Relaxed structures from a DFT study of CH3C(C)C(CH3)CHO adsorbed on Ru(10-15)

They can include metastable forms and reference structures, such as a clean host or a free molecule. Learned potentials proposed many of the starting structures, and made any amorphous part.

A slab (C6H7ORu80), relaxed in rev-vdW-DF2 with the first 40 atoms held:
94
Lattice="12.5651 0 0 -1.1695 10.7792 0 0 0 25" pbc="T T F"
Ru 6.883 0.747 6
Ru 6.591 3.442 6
Ru 6.299 6.136 6
Ru 6.006 8.831 6
Ru 0.308 0.034 6.134
Ru 0.016 2.728 6.134
Ru -0.276 5.423 6.134
Ru -0.569 8.118 6.134
Ru 4.544 1.856 6.803
Ru 4.252 4.551 6.803
Ru 3.96 7.246 6.803
Ru 3.667 9.941 6.803
Ru 10.535 1.143 6.937
Ru 10.242 3.838 6.937
Ru 9.95 6.533 6.937
Ru 9.657 9.227 6.937
Ru 2.498 0.271 7.607
Ru 2.205 2.966 7.607
Ru 1.913 5.661 7.607
Ru 1.621 8.355 7.607
Ru 8.196 2.252 7.741
Ru 7.903 4.947 7.741
Ru 7.611 7.642 7.741
Ru 7.318 10.337 7.741
Ru 0.159 1.381 8.411
Ru -0.134 4.075 8.411
Ru -0.426 6.77 8.411
Ru -0.718 9.465 8.411
Ru 6.149 0.667 8.544
Ru 5.857 3.362 8.544
Ru 5.564 6.057 8.544
Ru 5.272 8.752 8.544
Ru 10.385 2.49 9.214
Ru 10.092 5.185 9.214
Ru 9.8 7.88 9.214
Ru 9.508 10.574 9.214
Ru 3.81 1.777 9.348
Ru 3.518 4.471 9.348
Ru 3.225 7.166 9.348
Ru 2.933 9.861 9.348
Ru 8.34 0.906 10.013
Ru 8.052 3.598 10.004
Ru 7.757 6.296 10.012
Ru 7.45 8.986 9.997
Ru 1.769 0.199 10.112
Ru 1.469 2.892 10.122
Ru 1.185 5.581 10.114
Ru 0.89 8.277 10.118
Ru 5.995 2.023 10.796
Ru 5.701 4.7 10.8
Ru 5.426 7.413 10.804
Ru 5.134 10.089 10.802
Ru 11.388 6.674 10.939
Ru 11.117 9.387 10.944
Ru 11.966 1.285 10.956
Ru 11.677 3.998 10.959
Ru 3.936 0.433 11.646
Ru 3.636 3.123 11.639
Ru 3.052 8.51 11.64
Ru 9.631 2.407 11.731
Ru 9.34 5.093 11.698
Ru 3.348 5.812 11.651
Ru 9.075 7.771 11.74
Ru 8.765 10.525 11.73
Ru 1.584 1.54 12.336
Ru 1.271 4.238 12.341
Ru 0.991 6.924 12.337
Ru 0.737 9.65 12.324
Ru 7.525 0.847 12.477
Ru 7.265 3.513 12.471
Ru 6.939 6.172 12.476
Ru 6.693 8.911 12.6
Ru 11.909 2.627 13.101
Ru 11.387 8.069 13.103
Ru 11.009 10.715 13.131
Ru 5.313 1.943 13.234
Ru 5.023 4.632 13.237
Ru 11.606 5.387 13.167
Ru 4.737 7.334 13.231
C 8.662 9.104 13.238
Ru 4.445 10.024 13.233
H 9.047 6.647 14.163
C 9.466 9.312 14.441
C 10.047 6.864 14.579
H 9.592 0.376 14.906
O 10.759 5.802 14.956
C 10.316 8.227 14.986
C 9.059 10.414 15.408
H 11.095 0.157 15.848
C 11.172 8.459 16.208
H -0.855 9.415 16.16
H -0.659 7.649 16.31
H 8.492 9.973 16.25
H 10.545 8.457 17.117

A slab (C6H7ORu80), relaxed in rev-vdW-DF2 with the first 40 atoms held:
94
Lattice="12.5651 0 0 -1.1695 10.7792 0 0 0 25" pbc="T T F"
Ru 6.883 0.747 6
Ru 6.591 3.442 6
Ru 6.299 6.136 6
Ru 6.006 8.831 6
Ru 0.308 0.034 6.134
Ru 0.016 2.728 6.134
Ru -0.276 5.423 6.134
Ru -0.569 8.118 6.134
Ru 4.544 1.856 6.803
Ru 4.252 4.551 6.803
Ru 3.96 7.246 6.803
Ru 3.667 9.941 6.803
Ru 10.535 1.143 6.937
Ru 10.242 3.838 6.937
Ru 9.95 6.533 6.937
Ru 9.657 9.227 6.937
Ru 2.498 0.271 7.607
Ru 2.205 2.966 7.607
Ru 1.913 5.661 7.607
Ru 1.621 8.355 7.607
Ru 8.196 2.252 7.741
Ru 7.903 4.947 7.741
Ru 7.611 7.642 7.741
Ru 7.318 10.337 7.741
Ru 0.159 1.381 8.411
Ru -0.134 4.075 8.411
Ru -0.426 6.77 8.411
Ru -0.718 9.465 8.411
Ru 6.149 0.667 8.544
Ru 5.857 3.362 8.544
Ru 5.564 6.057 8.544
Ru 5.272 8.752 8.544
Ru 10.385 2.49 9.214
Ru 10.092 5.185 9.214
Ru 9.8 7.88 9.214
Ru 9.508 10.574 9.214
Ru 3.81 1.777 9.348
Ru 3.518 4.471 9.348
Ru 3.225 7.166 9.348
Ru 2.933 9.861 9.348
Ru 8.342 0.903 10.014
Ru 8.052 3.595 10.003
Ru 7.755 6.294 10.011
Ru 7.453 8.986 10.001
Ru 1.771 0.197 10.114
Ru 1.468 2.892 10.123
Ru 1.186 5.582 10.115
Ru 0.889 8.278 10.121
Ru 5.995 2.023 10.797
Ru 5.701 4.7 10.8
Ru 5.429 7.414 10.804
Ru 5.134 10.088 10.803
Ru 11.39 6.679 10.938
Ru 11.127 9.397 10.94
Ru 11.969 1.286 10.956
Ru 11.677 4.005 10.961
Ru 3.938 0.434 11.647
Ru 3.636 3.123 11.637
Ru 3.049 8.511 11.643
Ru 9.632 2.405 11.725
Ru 9.339 5.09 11.695
Ru 3.349 5.813 11.65
Ru 9.072 7.757 11.729
Ru 8.761 10.522 11.738
Ru 1.584 1.539 12.337
Ru 1.273 4.24 12.34
Ru 0.984 6.924 12.339
Ru 0.732 9.645 12.329
Ru 7.526 0.847 12.478
Ru 7.266 3.512 12.471
Ru 6.939 6.171 12.476
Ru 6.698 8.905 12.607
Ru 11.92 2.644 13.098
Ru 11.365 8.062 13.107
Ru 5.314 1.941 13.235
Ru 5.023 4.63 13.237
Ru 11.6 5.383 13.166
Ru 4.735 7.333 13.231
C 8.673 9.08 13.229
Ru 4.448 10.023 13.233
Ru 10.996 10.747 13.153
H 9.042 6.567 14.165
C 9.571 9.242 14.388
C 10.043 6.772 14.585
H 11.408 0.622 14.829
H 9.691 0.242 15.008
O 10.743 5.707 14.969
C 10.334 8.13 14.992
C 9.501 10.544 15.149
H -0.766 9.273 16.13
C 11.213 8.347 16.201
H 9.74 10.426 16.214
H -0.658 7.503 16.307
H 10.599 8.386 17.119

A slab (C6H7ORu80), relaxed in rev-vdW-DF2 with the first 40 atoms held:
94
Lattice="12.5651 0 0 -1.1695 10.7792 0 0 0 25" pbc="T T F"
Ru 6.883 0.747 6
Ru 6.591 3.442 6
Ru 6.299 6.136 6
Ru 6.006 8.831 6
Ru 0.308 0.034 6.134
Ru 0.016 2.728 6.134
Ru -0.276 5.423 6.134
Ru -0.569 8.118 6.134
Ru 4.544 1.856 6.803
Ru 4.252 4.551 6.803
Ru 3.96 7.246 6.803
Ru 3.667 9.941 6.803
Ru 10.535 1.143 6.937
Ru 10.242 3.838 6.937
Ru 9.95 6.533 6.937
Ru 9.657 9.227 6.937
Ru 2.498 0.271 7.607
Ru 2.205 2.966 7.607
Ru 1.913 5.661 7.607
Ru 1.621 8.355 7.607
Ru 8.196 2.252 7.741
Ru 7.903 4.947 7.741
Ru 7.611 7.642 7.741
Ru 7.318 10.337 7.741
Ru 0.159 1.381 8.411
Ru -0.134 4.075 8.411
Ru -0.426 6.77 8.411
Ru -0.718 9.465 8.411
Ru 6.149 0.667 8.544
Ru 5.857 3.362 8.544
Ru 5.564 6.057 8.544
Ru 5.272 8.752 8.544
Ru 10.385 2.49 9.214
Ru 10.092 5.185 9.214
Ru 9.8 7.88 9.214
Ru 9.508 10.574 9.214
Ru 3.81 1.777 9.348
Ru 3.518 4.471 9.348
Ru 3.225 7.166 9.348
Ru 2.933 9.861 9.348
Ru 8.329 0.912 9.992
Ru 8.057 3.594 10.019
Ru 7.769 6.298 10.017
Ru 7.459 8.978 10.005
Ru 1.767 0.193 10.119
Ru 1.469 2.886 10.116
Ru 1.178 5.582 10.113
Ru 0.89 8.277 10.116
Ru 6.005 2.007 10.808
Ru 5.696 4.713 10.803
Ru 5.406 7.393 10.802
Ru 5.126 10.105 10.804
Ru 11.986 1.298 10.95
Ru 11.697 3.984 10.935
Ru 11.395 6.697 10.938
Ru 11.087 9.392 10.945
Ru 3.927 0.423 11.634
Ru 3.631 3.118 11.646
Ru 3.34 5.817 11.638
Ru 3.056 8.515 11.633
Ru 9.034 7.821 11.735
Ru 8.77 10.438 11.719
Ru 9.295 5.131 11.772
Ru 9.626 2.465 11.851
Ru 1.604 1.531 12.344
Ru 1.292 4.241 12.345
Ru 1.003 6.937 12.331
Ru 0.694 9.618 12.337
Ru 7.214 3.527 12.496
Ru 6.938 6.228 12.476
Ru 6.648 8.863 12.48
Ru 7.519 0.78 12.59
Ru 11.975 2.659 13.126
Ru 11.634 5.355 13.077
Ru 11.326 8.06 13.084
Ru 11.022 10.733 13.12
C 9.489 0.916 13.205
Ru 5.285 1.928 13.236
Ru 4.988 4.636 13.237
Ru 4.708 7.325 13.236
Ru 4.424 10.016 13.237
C 9.51 3.419 13.837
O 9.765 4.791 13.832
H 8.426 3.277 14.216
C 10.258 1.171 14.409
C 10.456 2.587 14.664
H 9.079 9.907 15.123
C 10.38 0.148 15.513
H 11.344 0.214 16.042
C 10.866 3.087 16.029
H 11.06 4.168 16.009
H 9.588 0.325 16.266
H 11.775 2.584 16.39
H 10.06 2.9 16.763

A slab (C6H7ORu80), relaxed in rev-vdW-DF2 with the first 40 atoms held:
94
Lattice="12.5651 0 0 -1.1695 10.7792 0 0 0 25" pbc="T T F"
Ru 6.883 0.747 6
Ru 6.591 3.442 6
Ru 6.299 6.136 6
Ru 6.006 8.831 6
Ru 0.308 0.034 6.134
Ru 0.016 2.728 6.134
Ru -0.276 5.423 6.134
Ru -0.569 8.118 6.134
Ru 4.544 1.856 6.803
Ru 4.252 4.551 6.803
Ru 3.96 7.246 6.803
Ru 3.667 9.941 6.803
Ru 10.535 1.143 6.937
Ru 10.242 3.838 6.937
Ru 9.95 6.533 6.937
Ru 9.657 9.227 6.937
Ru 2.498 0.271 7.607
Ru 2.205 2.966 7.607
Ru 1.913 5.661 7.607
Ru 1.621 8.355 7.607
Ru 8.196 2.252 7.741
Ru 7.903 4.947 7.741
Ru 7.611 7.642 7.741
Ru 7.318 10.337 7.741
Ru 0.159 1.381 8.411
Ru -0.134 4.075 8.411
Ru -0.426 6.77 8.411
Ru -0.718 9.465 8.411
Ru 6.149 0.667 8.544
Ru 5.857 3.362 8.544
Ru 5.564 6.057 8.544
Ru 5.272 8.752 8.544
Ru 10.385 2.49 9.214
Ru 10.092 5.185 9.214
Ru 9.8 7.88 9.214
Ru 9.508 10.574 9.214
Ru 3.81 1.777 9.348
Ru 3.518 4.471 9.348
Ru 3.225 7.166 9.348
Ru 2.933 9.861 9.348
Ru 8.327 0.901 9.997
Ru 8.048 3.601 10.013
Ru 7.76 6.292 10.004
Ru 7.465 8.99 10.012
Ru 1.767 0.192 10.118
Ru 1.477 2.893 10.112
Ru 1.176 5.587 10.122
Ru 0.892 8.276 10.114
Ru 6.011 2.005 10.802
Ru 5.703 4.718 10.796
Ru 5.408 7.394 10.8
Ru 5.134 10.108 10.804
Ru 11.994 1.303 10.944
Ru 11.096 9.369 10.94
Ru 11.674 3.98 10.955
Ru 11.385 6.693 10.959
Ru 3.929 0.425 11.641
Ru 3.644 3.128 11.646
Ru 3.343 5.818 11.639
Ru 9.642 2.44 11.732
Ru 9.338 5.102 11.732
Ru 9.048 7.787 11.697
Ru 3.055 8.507 11.651
Ru 8.782 10.465 11.739
Ru 1.614 1.565 12.324
Ru 1.292 4.235 12.335
Ru 0.979 6.932 12.341
Ru 0.698 9.619 12.338
Ru 7.232 3.542 12.477
Ru 6.973 6.207 12.471
Ru 6.647 8.867 12.476
Ru 7.571 0.826 12.601
Ru 11.887 2.632 13.13
Ru 11.617 5.322 13.101
Ru 11.093 10.763 13.104
C 9.54 1.017 13.239
Ru 5.323 1.94 13.233
Ru 5.021 4.637 13.234
Ru 4.731 7.327 13.237
Ru 11.313 8.081 13.166
Ru 4.444 10.028 13.231
H 8.754 9.331 14.16
C 10.348 1.218 14.441
C 9.754 9.547 14.577
H 9.312 3.064 14.907
C 11.192 0.13 14.986
O 10.463 8.484 14.955
C 9.957 2.329 15.405
H 10.831 2.857 15.824
C 12.047 0.358 16.21
H 0.025 1.312 16.163
H 9.407 1.897 16.263
H -0.958 10.324 16.314
H 11.419 0.36 17.119

A slab (C6H7ORu80), relaxed in rev-vdW-DF2 with the first 40 atoms held:
94
Lattice="12.5651 0 0 -1.1695 10.7792 0 0 0 25" pbc="T T F"
Ru 6.883 0.747 6
Ru 6.591 3.442 6
Ru 6.299 6.136 6
Ru 6.006 8.831 6
Ru 0.308 0.034 6.134
Ru 0.016 2.728 6.134
Ru -0.276 5.423 6.134
Ru -0.569 8.118 6.134
Ru 4.544 1.856 6.803
Ru 4.252 4.551 6.803
Ru 3.96 7.246 6.803
Ru 3.667 9.941 6.803
Ru 10.535 1.143 6.937
Ru 10.242 3.838 6.937
Ru 9.95 6.533 6.937
Ru 9.657 9.227 6.937
Ru 2.498 0.271 7.607
Ru 2.205 2.966 7.607
Ru 1.913 5.661 7.607
Ru 1.621 8.355 7.607
Ru 8.196 2.252 7.741
Ru 7.903 4.947 7.741
Ru 7.611 7.642 7.741
Ru 7.318 10.337 7.741
Ru 0.159 1.381 8.411
Ru -0.134 4.075 8.411
Ru -0.426 6.77 8.411
Ru -0.718 9.465 8.411
Ru 6.149 0.667 8.544
Ru 5.857 3.362 8.544
Ru 5.564 6.057 8.544
Ru 5.272 8.752 8.544
Ru 10.385 2.49 9.214
Ru 10.092 5.185 9.214
Ru 9.8 7.88 9.214
Ru 9.508 10.574 9.214
Ru 3.81 1.777 9.348
Ru 3.518 4.471 9.348
Ru 3.225 7.166 9.348
Ru 2.933 9.861 9.348
Ru 8.349 0.906 10.007
Ru 8.042 3.599 9.984
Ru 7.765 6.297 10.009
Ru 7.475 8.991 10.009
Ru 1.77 0.185 10.115
Ru 1.475 2.884 10.118
Ru 1.181 5.578 10.12
Ru 0.891 8.28 10.114
Ru 6.008 2.013 10.792
Ru 5.707 4.709 10.794
Ru 5.421 7.409 10.792
Ru 5.133 10.101 10.792
Ru 11.985 1.316 10.949
Ru 11.688 3.981 10.944
Ru 11.393 6.688 10.941
Ru 11.09 9.385 10.94
Ru 3.927 0.425 11.646
Ru 3.631 3.119 11.646
Ru 3.339 5.813 11.646
Ru 3.05 8.511 11.645
Ru 9.639 2.41 11.704
Ru 9.323 5.1 11.728
Ru 9.046 7.796 11.739
Ru 8.755 10.501 11.734
Ru 1.607 1.492 12.324
Ru 1.016 6.973 12.316
Ru 0.701 9.618 12.325
Ru 1.378 4.237 12.375
Ru 7.549 0.82 12.47
Ru 7.255 3.518 12.461
Ru 6.963 6.21 12.47
Ru 6.675 8.905 12.47
Ru 11.316 8.071 13.089
Ru 11.018 10.723 13.093
Ru 5.328 1.941 13.229
Ru 11.847 2.598 13.211
Ru 5.027 4.633 13.229
Ru 11.496 5.426 13.175
Ru 4.74 7.331 13.229
Ru 4.447 10.025 13.226
C 0.323 4.107 14.03
O 10.601 2.749 14.836
C -0.034 4.995 15.086
C 10.264 3.941 15.182
H 1.925 5.865 15.224
H 9.197 4.077 15.439
C 11.12 5.065 15.403
C 0.991 5.832 15.802
H 10.955 7.175 15.902
H 0.646 6.862 15.971
H 9.468 6.236 16.143
C 10.562 6.199 16.23
H 1.207 5.383 16.787
H 10.82 6.077 17.296
